Crystal record: Hg2AsI2 (P-1)

Hg2AsI2 was modelled from Hg2SbI2 (P-1; itself a constructed crystal) by replacing Sb by As.

Structure relaxed by r2SCAN+D3(BJ) in our DFT code. Relaxed separately: the hybrid HSE06+D3(BJ) (our DFT code) and rVV10 (our DFT code).

Computing times, on virtual CPUs of a shared AMD EPYC server
Method | k-points | One run
r2SCAN+D3(BJ) (our DFT code) | 4×4×4 | 2.3 min on 1 CPU
rVV10 (our DFT code) | 4×4×4 | 82 s on 1 CPU
r2SCAN+D3(BJ)-ATM (our DFT code) | 4×4×4 | 74 s on 1 CPU
HSE06+D3(BJ) (our DFT code) | 2×2×2 | 82 s on 1 CPU
DD-PBE0 (VASP) | 3×2×2 | not given
One run is the wall time to compute the 10-atom cell from scratch, at fixed geometry with those k-points, plus any analysis of its bands, orbitals and charges, which differs between methods. One run of DD-PBE0 (VASP) leaves out the run for its permittivity. Semilocal runs correct the energies, forces and stresses of HSE06+D3(BJ) (our DFT code) for a coarse k-mesh, and a single run's time leaves them out.

Spin-orbit coupling is left out of the properties listed below, though the crystal holds Hg and I. The formation energy's elemental references include the I2 molecule. HSE06+D3(BJ) (our DFT code): In tests on layered crystals, this functional made a layer's own lattice about 1% too small, and put the layers about 3% too close. The HSE06+D3(BJ) k-mesh is coarse, which can put its gap about 0.05 eV off.

The crystal is triclinic (P-1). Its primitive cell in extended XYZ format, in Å:
10
Lattice="7.1781 0.0851 -0.024 2.5436 7.054 0.0272 3.5513 0.4057 6.6996" pbc="T T T"
As 5.914 3.371 6.637
As 7.359 4.173 0.066
I 4.087 5.422 2.34
I 9.186 2.122 4.363
I 7.772 6.002 4.95
I 5.501 1.543 1.753
Hg 1.674 0.897 1.222
Hg 11.599 6.648 5.48
Hg 5.5 2.336 4.372
Hg 7.773 5.209 2.331

Property | r2SCAN+D3(BJ) | HSE06+D3(BJ) | rVV10
Band gap (eV) | 1.83 | 2.08 | 1.28
Formation energy (eV/atom) | −0.384 | −0.420 | −0.373
Volume per atom (Å³) | 33.83 | 31.95 | 34.30
Bulk modulus (GPa) | n/a | 19 | 19
Harmonic-mean electron mass (m_e) | 0.434 | n/a | 0.358
Harmonic-mean hole mass (m_e) | 0.83 | 0.68 | 0.65

In r2SCAN+D3(BJ) the gap is indirect; the valence edge is mainly I p and As p; the conduction edge is mainly Hg s, As p and I p.

At 0 K, r2SCAN+D3(BJ) finds no imaginary vibration at the zone centre.